Relaxed structures: GaAs0.6875Sb0.3125/Al0.6875Ga0.3125As0.6875Sb0.3125 on InP(001)

Each layer is strained to the substrate's lattice, and an alloy is one quasirandom cell.

A superlattice of the two layers (Al18As34Ga30Sb14), relaxed in r2SCAN:
96
Lattice="8.3226 0 0 0 8.3226 0 0 0 34.361" pbc="T T T"
Ga 0.059 0.099 0.741
Ga 4.099 0.084 0.752
Ga 0.01 4.064 0.801
Ga 4.154 4.073 0.814
As 2.08 0.031 2.157
Sb 6.241 0.026 2.237
As 2.081 4.123 2.199
As 6.242 4.117 2.205
Ga 2.085 6.254 3.535
Ga 2.081 2.06 3.585
Ga 6.238 6.137 3.644
Ga 6.24 2.17 3.707
As 0.035 2.083 4.995
As 4.125 2.084 5.002
As 0.033 6.237 4.955
As 4.129 6.234 4.992
Ga 0.102 4.168 6.314
Ga 4.153 0.013 6.394
Ga 4.054 4.147 6.354
Ga 0.008 8.316 6.361
As 2.062 0.01 7.77
As 6.262 0.02 7.771
As 2.059 4.146 7.771
Sb 6.259 4.156 7.791
Ga 2.075 6.226 9.099
Ga 2.004 2.092 9.18
Ga 6.244 6.355 9.215
Ga 6.344 1.986 9.289
As 0.05 2.079 10.717
Sb 4.134 2.075 10.724
Sb 0.04 6.246 10.717
Sb 4.118 6.241 10.719
Ga 0.13 0.092 12.173
Ga 0.004 4.075 12.225
Ga 4.163 4.157 12.313
Ga 4.011 8.318 12.266
Sb 6.254 0.006 13.602
As 2.047 0.012 13.72
As 2.064 4.145 13.662
As 6.261 4.145 13.666
Ga 2.077 2.098 15.075
Ga 6.24 2.135 15.093
Ga 2.048 6.219 15.073
Ga 6.271 6.18 15.092
As 4.163 2.091 16.442
As 4.165 6.233 16.447
As 8.315 2.084 16.452
As 8.316 6.231 16.499
Ga 4.161 0.018 17.823
Al 8.321 0.022 17.838
Al 4.239 4.147 17.809
Al 8.24 4.133 17.818
As 2.077 0.048 19.236
As 6.242 0.03 19.202
Sb 2.08 4.127 19.299
As 6.239 4.115 19.258
Al 6.24 6.26 20.523
Al 6.242 2.038 20.689
Al 2.081 6.366 20.652
Al 2.078 1.974 20.814
As 4.2 2.025 22.124
As 8.283 2.028 22.157
Sb 4.202 6.274 22.172
Sb 8.28 6.278 22.173
Ga 4.252 4.036 23.558
Al 8.208 4.047 23.589
Al 4.184 0.12 23.682
Al 8.299 0.1 23.709
Sb 2.098 4.126 25.05
As 2.099 0.066 25.061
As 6.224 0.056 25.057
As 6.217 4.108 25.058
Ga 6.167 6.269 26.374
Al 6.23 2.055 26.488
Ga 2.183 6.347 26.469
Ga 2.089 2.007 26.588
As 4.199 2.05 27.903
As 8.28 2.032 27.896
As 4.209 6.282 27.899
Sb 8.299 6.271 27.911
Al 4.264 4.145 29.223
Ga 4.202 0.031 29.344
Al 8.208 4.029 29.306
Al 8.299 0.117 29.433
Sb 2.097 4.115 30.71
As 2.104 0.077 30.75
As 6.23 0.052 30.807
As 6.215 4.1 30.753
Al 6.242 6.229 32.052
Al 2.08 6.342 32.086
Al 2.11 2.019 32.306
Al 6.215 2.082 32.264
As 0.001 2.088 33.647
As 4.164 2.086 33.691
Sb 4.164 6.232 33.654
Sb 8.32 6.237 33.655
